Relaxed surfaces of Cr9C7N2 (P-6m2)

Miller indices refer to the conventional cell with roughly a = 8.1 Å, c = 2.6 Å. A slab's termination, or an adsorbate's site, needn't be the most stable one. Unless it was free, the lattice is the bulk crystal's, which may come from another functional.

A (10-10) slab (14 C, 18 Cr and 4 N atoms), relaxed in r2SCAN with the first 12 atoms held:
36
Lattice="2.5859 0 0 0 8.0684 0 0 0 26.7146" pbc="T T F"
N 1.293 0 11.798
C 1.293 2.693 11.799
C 1.293 5.375 11.799
Cr 0 1.338 12.571
Cr 0 4.034 12.587
Cr 0 6.731 12.571
C 1.293 1.347 14.13
N 1.293 4.034 14.127
C 1.293 6.722 14.13
Cr 0 0 14.902
Cr 0 2.7 14.898
Cr 0 5.368 14.898
N 1.293 0 7.228
C 1.293 2.672 7.346
C 1.293 5.397 7.346
Cr 0 1.306 7.891
Cr 0 4.034 7.888
Cr 0 6.763 7.891
C 1.293 1.347 9.486
C 1.293 4.034 9.484
C 1.293 6.721 9.486
Cr 0 2.687 10.242
Cr 0 5.382 10.242
Cr 0 0 10.255
C 1.293 0 16.456
C 1.293 2.692 16.453
C 1.293 5.377 16.453
Cr 0 1.347 17.227
Cr 0 4.034 17.238
Cr 0 6.722 17.227
C 1.293 1.34 18.828
C 1.293 6.729 18.828
N 1.293 4.034 18.853
Cr 0 2.686 19.444
Cr 0 5.383 19.444
Cr 0 0 19.475

A (10-10) slab (28 C, 36 Cr and 8 N atoms), relaxed in r2SCAN with the first 30 atoms held:
72
Lattice="5.1718 0 0 2.5859 8.0684 0 0 0 28.2579" pbc="T T F"
N 1.293 0 11.798
N 3.879 0 11.798
C 1.293 2.693 11.799
C 3.879 2.693 11.799
C 3.879 5.375 11.799
C 6.465 5.375 11.799
Cr 2.586 1.338 12.571
Cr 5.172 1.338 12.571
Cr 2.586 4.034 12.587
Cr 5.172 4.034 12.587
Cr 2.586 6.731 12.571
Cr 5.172 6.731 12.571
C 1.293 1.347 14.13
C 3.879 1.347 14.13
N 1.293 4.034 14.127
N 3.879 4.034 14.127
C 3.879 6.722 14.13
C 6.465 6.722 14.13
Cr 0 0 14.902
Cr 2.586 0 14.902
Cr 2.586 2.7 14.898
Cr 5.172 2.7 14.898
Cr 2.586 5.368 14.898
Cr 5.172 5.368 14.898
C 1.293 0 16.457
C 3.879 0 16.457
C 1.293 2.688 16.453
C 3.879 2.688 16.453
C 3.879 5.381 16.453
C 6.465 5.381 16.453
N 3.879 0 7.268
C 1.293 2.66 7.311
C 3.879 5.408 7.311
Cr 2.597 1.302 7.965
Cr 5.16 1.302 7.965
Cr 2.586 4.034 7.954
Cr 5.172 4.034 7.954
Cr 2.574 6.767 7.965
Cr 5.183 6.767 7.965
C 1.293 1.313 9.439
C 3.879 3.999 9.436
C 6.465 4.069 9.436
C 3.879 6.756 9.439
C 3.879 1.38 9.453
C 6.465 6.688 9.453
Cr 2.586 2.689 10.243
Cr 5.171 2.689 10.243
Cr 2.585 5.379 10.243
Cr 5.172 5.379 10.243
Cr 2.587 0 10.263
Cr 5.171 0 10.263
Cr 2.594 1.338 17.248
Cr 5.164 1.338 17.248
Cr 2.586 4.034 17.236
Cr 5.172 4.034 17.236
Cr 2.578 6.731 17.248
Cr 5.18 6.731 17.248
C 1.293 1.358 18.759
C 3.879 1.369 18.793
N 1.293 4.007 18.817
N 3.879 4.062 18.817
C 3.879 6.711 18.759
C 6.465 6.699 18.793
Cr 2.602 2.704 19.449
Cr 5.156 2.704 19.449
Cr 2.57 5.365 19.449
Cr 5.188 5.365 19.449
Cr 2.627 0 19.813
Cr 5.131 0 19.813
C 1.293 1.468 20.258
C 3.879 6.601 20.258
N 3.879 0 21.025

A (11-20) slab (21 C, 27 Cr and 6 N atoms), relaxed in r2SCAN with the first 18 atoms held:
54
Lattice="2.5859 0 0 0 13.9749 0 0 0 25.0487" pbc="T T F"
C 1.293 0 11.174
Cr 0 3.118 11.174
N 1.293 4.658 11.174
Cr 0 7.772 11.174
N 1.293 9.317 11.174
Cr 0 12.421 11.174
Cr 0 0.777 12.52
C 1.293 2.329 12.515
Cr 0 5.428 12.508
C 1.293 6.984 12.521
Cr 0 10.089 12.512
C 1.293 11.649 12.521
Cr 0 3.102 13.871
C 1.293 4.661 13.862
Cr 0 7.765 13.862
C 1.293 9.317 13.867
Cr 0 12.416 13.875
C 1.293 13.972 13.862
N 1.293 2.225 7.241
Cr 0 5.525 7.24
N 1.293 11.526 7.229
Cr 0 0.891 7.278
C 1.293 6.87 7.258
Cr 0 10.198 7.28
Cr 0 3.099 8.472
C 1.293 4.635 8.468
Cr 0 7.763 8.471
C 1.293 9.299 8.481
Cr 0 12.416 8.452
C 1.293 13.947 8.475
Cr 0 0.766 9.834
C 1.293 2.324 9.849
Cr 0 5.417 9.838
C 1.293 6.977 9.834
Cr 0 10.081 9.845
C 1.293 11.646 9.837
Cr 0 0.778 15.205
N 1.293 2.323 15.196
Cr 0 5.427 15.206
C 1.293 6.984 15.202
Cr 0 10.097 15.209
N 1.293 11.641 15.2
Cr 0 3.098 16.545
Cr 0 12.428 16.545
C 1.293 4.64 16.565
Cr 0 7.765 16.56
C 1.293 9.302 16.575
C 1.293 13.963 16.566
Cr 0 0.862 17.799
C 1.293 2.221 17.784
Cr 0 5.51 17.804
C 1.293 6.86 17.765
Cr 0 10.198 17.801
C 1.293 11.553 17.785

A (60-61) slab (70 C, 90 Cr and 20 N atoms), relaxed in r2SCAN with the first 72 atoms held:
180
Lattice="8.0684 0 0 4.0342 17.0163 0 0 0 24.0281" pbc="T T F"
C 1.346 5.384 10.326
C 4.034 5.383 10.329
C 6.722 5.384 10.326
C 2.687 11.054 10.331
C 5.381 11.054 10.331
N 8.068 11.055 10.329
N 4.034 16.727 10.329
C 6.727 16.727 10.329
C 9.409 16.727 10.329
Cr 2.688 3.885 10.506
Cr 5.38 3.885 10.506
Cr 8.068 3.882 10.513
Cr 4.034 9.558 10.504
Cr 6.735 9.56 10.5
Cr 9.402 9.56 10.5
Cr 5.372 15.231 10.502
Cr 8.068 15.224 10.517
Cr 10.765 15.231 10.502
C 2.693 2.069 11.391
C 5.375 2.069 11.391
N 8.068 2.069 11.39
C 4.034 7.741 11.39
C 6.722 7.742 11.387
C 9.415 7.742 11.387
C 5.381 13.412 11.393
N 8.068 13.413 11.39
C 10.756 13.412 11.393
Cr 1.338 0.573 11.564
Cr 4.034 0.566 11.579
Cr 6.731 0.573 11.564
Cr 2.688 6.243 11.568
Cr 5.38 6.243 11.568
Cr 8.068 6.24 11.575
Cr 4.034 11.916 11.566
Cr 6.735 11.918 11.562
Cr 9.402 11.918 11.562
C 6.722 10.1 12.449
C 9.415 10.1 12.449
C 2.693 4.427 12.452
C 5.375 4.427 12.452
N 8.068 4.427 12.452
C 4.034 10.099 12.452
C 5.381 15.77 12.455
N 8.068 15.771 12.452
C 10.756 15.77 12.455
Cr 1.338 2.931 12.626
Cr 4.034 2.924 12.641
Cr 6.731 2.931 12.626
Cr 2.688 8.601 12.63
Cr 5.38 8.601 12.63
Cr 8.068 8.598 12.637
Cr 4.034 14.274 12.628
Cr 6.735 14.276 12.624
Cr 9.402 14.276 12.624
C 1.347 1.111 13.517
N 4.034 1.112 13.514
C 6.722 1.111 13.517
C 2.693 6.784 13.514
C 5.375 6.784 13.514
N 8.068 6.785 13.514
C 4.034 12.457 13.514
C 6.722 12.458 13.511
C 9.415 12.458 13.511
Cr 1.338 5.289 13.687
Cr 4.034 5.282 13.703
Cr 6.731 5.289 13.687
Cr 2.688 10.959 13.692
Cr 5.38 10.959 13.692
Cr 8.068 10.956 13.698
Cr 4.034 16.632 13.69
Cr 6.735 16.634 13.685
Cr 9.402 16.634 13.685
C 2.693 3.732 7.335
C 5.375 3.732 7.335
N 8.068 3.763 7.27
N 4.034 9.422 7.27
C 6.735 9.419 7.323
C 9.401 9.419 7.323
C 5.372 15.088 7.313
C 8.068 15.076 7.316
C 10.764 15.088 7.313
Cr 4.034 2.473 7.427
Cr 6.718 13.82 7.434
Cr 9.419 13.82 7.434
Cr 1.305 2.5 7.462
Cr 6.763 2.5 7.462
Cr 2.711 8.184 7.453
Cr 5.358 8.184 7.453
Cr 8.068 8.155 7.465
Cr 4.034 13.825 7.474
C 1.343 0.691 8.159
C 4.034 0.672 8.165
C 6.725 0.691 8.159
C 2.68 6.365 8.157
C 5.388 6.365 8.157
N 8.068 6.362 8.2
N 4.034 12.032 8.205
C 6.719 12.019 8.159
C 9.418 12.019 8.159
Cr 1.327 4.867 8.348
Cr 4.034 4.854 8.342
Cr 6.742 4.867 8.348
Cr 2.703 10.538 8.346
Cr 5.365 10.538 8.346
Cr 6.724 16.195 8.349
Cr 9.412 16.195 8.349
Cr 8.068 10.518 8.366
Cr 4.034 16.197 8.36
C 1.345 3.016 9.309
C 4.034 3.007 9.289
C 6.723 3.016 9.309
C 2.691 8.685 9.311
C 5.377 8.685 9.311
N 8.068 8.675 9.312
N 4.034 14.345 9.316
C 6.729 14.354 9.295
C 9.408 14.354 9.295
Cr 2.686 1.499 9.465
Cr 5.382 1.499 9.465
Cr 8.068 1.496 9.488
Cr 4.034 7.172 9.466
Cr 6.735 7.176 9.467
Cr 9.401 7.176 9.467
Cr 5.37 12.844 9.473
Cr 8.068 12.841 9.476
Cr 10.767 12.844 9.473
N 8.068 9.164 14.546
C 1.343 3.496 14.558
N 4.034 3.489 14.55
C 6.726 3.496 14.558
C 2.691 9.166 14.553
C 5.377 9.166 14.553
C 4.034 14.845 14.554
C 6.718 14.84 14.552
C 9.419 14.84 14.552
Cr 2.693 1.984 14.745
Cr 5.375 1.984 14.745
Cr 6.733 7.656 14.741
Cr 9.404 7.656 14.741
Cr 5.374 13.322 14.744
Cr 8.068 13.32 14.749
Cr 10.763 13.322 14.744
Cr 8.068 1.979 14.752
Cr 4.034 7.643 14.756
N 4.034 5.778 15.745
N 8.068 11.454 15.738
C 2.701 0.125 15.753
C 5.368 0.125 15.753
C 8.068 0.134 15.752
Cr 8.068 4.345 15.797
Cr 2.687 4.358 15.774
Cr 5.381 4.358 15.774
C 6.731 5.807 15.753
C 9.406 5.807 15.753
Cr 4.034 9.978 15.815
Cr 6.729 10.027 15.772
Cr 9.408 10.027 15.772
C 5.365 11.46 15.755
C 10.772 11.46 15.755
Cr 5.378 15.691 15.785
Cr 8.068 15.662 15.805
Cr 10.759 15.691 15.785
C 2.659 2.596 16.639
C 5.409 2.596 16.639
C 8.068 2.565 16.641
N 4.034 8.182 16.613
C 6.703 8.266 16.644
C 9.434 8.266 16.644
N 8.068 13.857 16.609
C 5.392 13.927 16.652
C 10.745 13.927 16.652
Cr 1.35 1.186 16.778
Cr 4.034 1.227 16.772
Cr 6.718 1.186 16.778
Cr 2.667 6.86 16.751
Cr 5.402 6.86 16.751
Cr 8.068 6.885 16.778
Cr 4.034 12.541 16.784
Cr 6.702 12.532 16.75
Cr 9.435 12.532 16.75

A (30-31) slab (42 C, 54 Cr and 12 N atoms), relaxed in r2SCAN with the first 36 atoms held:
108
Lattice="8.0684 0 0 4.0342 10.4406 0 0 0 23.2285" pbc="T T F"
Cr 1.334 0.21 10.601
Cr 4.034 0.207 10.605
Cr 6.735 0.21 10.601
Cr 2.696 3.689 10.603
Cr 5.372 3.689 10.603
Cr 8.068 3.677 10.615
Cr 4.034 7.161 10.612
Cr 6.722 7.166 10.607
Cr 9.414 7.166 10.607
C 2.687 1.684 10.897
C 5.381 1.684 10.897
N 8.068 1.686 10.894
N 4.034 5.166 10.894
C 6.727 5.166 10.895
C 9.409 5.166 10.895
C 5.381 8.649 10.892
C 8.068 8.646 10.894
C 10.756 8.649 10.892
Cr 1.334 2.131 12.332
Cr 4.034 2.128 12.335
Cr 6.735 2.131 12.332
Cr 2.696 5.61 12.334
Cr 5.372 5.61 12.334
Cr 8.068 5.599 12.346
Cr 4.034 9.082 12.343
Cr 6.722 9.087 12.337
Cr 9.414 9.087 12.337
C 1.346 0.129 12.623
C 4.034 0.127 12.625
C 6.722 0.129 12.623
C 2.687 3.605 12.627
C 5.381 3.605 12.627
N 8.068 3.607 12.625
N 4.034 7.088 12.625
C 6.727 7.087 12.625
C 9.409 7.087 12.625
Cr 1.352 3.32 7.229
Cr 6.717 3.32 7.229
Cr 2.721 6.802 7.249
Cr 5.347 6.802 7.249
Cr 8.068 6.798 7.226
Cr 4.034 3.32 7.259
Cr 4.034 10.273 7.255
Cr 6.74 10.284 7.25
Cr 9.397 10.284 7.25
C 1.344 1.297 7.376
N 4.034 1.307 7.422
C 6.725 1.297 7.376
C 2.694 4.78 7.379
C 5.374 4.78 7.379
C 8.068 4.759 7.369
N 4.034 8.271 7.426
C 6.712 8.268 7.365
C 9.425 8.268 7.365
Cr 2.701 1.755 8.871
Cr 5.367 1.755 8.871
Cr 8.068 1.751 8.876
Cr 4.034 5.225 8.888
Cr 6.722 5.232 8.868
Cr 9.415 5.232 8.868
Cr 5.363 8.718 8.871
Cr 8.068 8.714 8.864
Cr 10.774 8.718 8.871
C 1.341 3.242 9.148
C 6.727 3.242 9.148
C 8.068 6.72 9.139
N 4.034 3.242 9.159
C 2.69 6.723 9.159
C 5.379 6.723 9.159
N 4.034 10.208 9.155
C 6.726 10.199 9.162
C 9.41 10.199 9.162
Cr 2.695 0.575 14.087
Cr 5.373 0.575 14.087
Cr 8.068 0.565 14.084
Cr 4.034 4.054 14.088
Cr 6.728 4.054 14.078
Cr 9.408 4.054 14.078
Cr 5.372 7.536 14.082
Cr 8.068 7.52 14.088
Cr 10.764 7.536 14.082
C 1.351 2.057 14.342
C 6.718 2.057 14.342
N 8.068 5.518 14.328
N 4.034 8.999 14.327
C 6.727 9.017 14.343
C 9.41 9.017 14.343
C 4.034 2.069 14.354
C 2.692 5.541 14.352
C 5.377 5.541 14.352
Cr 2.686 2.542 15.792
Cr 5.383 2.542 15.792
Cr 8.068 2.522 15.774
Cr 4.034 6.014 15.799
Cr 6.733 6.013 15.754
Cr 9.403 6.013 15.754
Cr 5.379 9.504 15.757
Cr 8.068 9.469 15.787
Cr 10.758 9.504 15.757
N 8.068 0.389 16.005
C 6.749 3.908 16.043
C 9.388 3.908 16.043
N 8.068 7.341 16.009
C 2.701 0.407 16.061
C 5.367 0.407 16.061
C 4.034 3.886 16.065
C 5.394 7.384 16.054
C 10.742 7.384 16.054

A (21-30) slab (28 C, 36 Cr and 8 N atoms), relaxed in r2SCAN with the first 30 atoms held:
72
Lattice="2.5859 0 0 0 21.3469 0 0 0 24.2608" pbc="T T F"
Cr 0 5.08 10.085
Cr 0 12.211 10.075
Cr 0 19.309 10.071
C 1.293 2.03 10.663
C 1.293 9.149 10.664
C 1.293 16.261 10.666
Cr 0 14.731 10.948
Cr 0 0.504 10.969
Cr 0 7.622 10.958
N 1.293 4.574 11.544
C 1.293 11.69 11.541
C 1.293 18.807 11.548
Cr 0 3.057 11.836
Cr 0 10.166 11.839
Cr 0 17.281 11.836
N 1.293 0 12.425
C 1.293 7.119 12.426
C 1.293 14.234 12.422
Cr 0 5.586 12.712
Cr 0 12.704 12.726
Cr 0 19.834 12.716
C 1.293 2.538 13.307
C 1.293 9.653 13.304
C 1.293 16.773 13.305
Cr 0 1.008 13.589
Cr 0 8.128 13.61
Cr 0 15.246 13.599
C 1.293 5.084 14.189
N 1.293 12.198 14.185
C 1.293 19.313 14.182
N 1.293 6.009 7.258
C 1.293 13.139 7.289
C 1.293 20.222 7.279
Cr 0 4.709 7.531
Cr 0 11.815 7.5
Cr 0 18.904 7.52
C 1.293 1.457 8.202
C 1.293 8.569 8.204
C 1.293 15.722 8.171
Cr 0 0.018 8.301
Cr 0 7.123 8.3
Cr 0 14.261 8.326
C 1.293 4.065 8.889
C 1.293 11.181 8.884
N 1.293 18.292 8.904
Cr 0 2.54 9.173
Cr 0 9.652 9.178
Cr 0 16.779 9.179
C 1.293 6.608 9.802
N 1.293 13.719 9.803
C 1.293 20.84 9.799
Cr 0 3.555 14.477
Cr 0 10.679 14.478
Cr 0 17.784 14.468
C 1.293 0.501 15.094
N 1.293 7.62 15.087
C 1.293 14.745 15.09
Cr 0 6.108 15.374
Cr 0 13.211 15.364
Cr 0 20.317 15.389
C 1.293 3.021 15.983
C 1.293 10.133 16.011
C 1.293 17.236 15.96
Cr 0 1.576 16.12
Cr 0 8.695 16.098
Cr 0 15.796 16.148
C 1.293 5.461 16.727
C 1.293 12.582 16.738
N 1.293 19.672 16.76
Cr 0 4.137 17.006
Cr 0 11.251 17.012
Cr 0 18.347 16.97
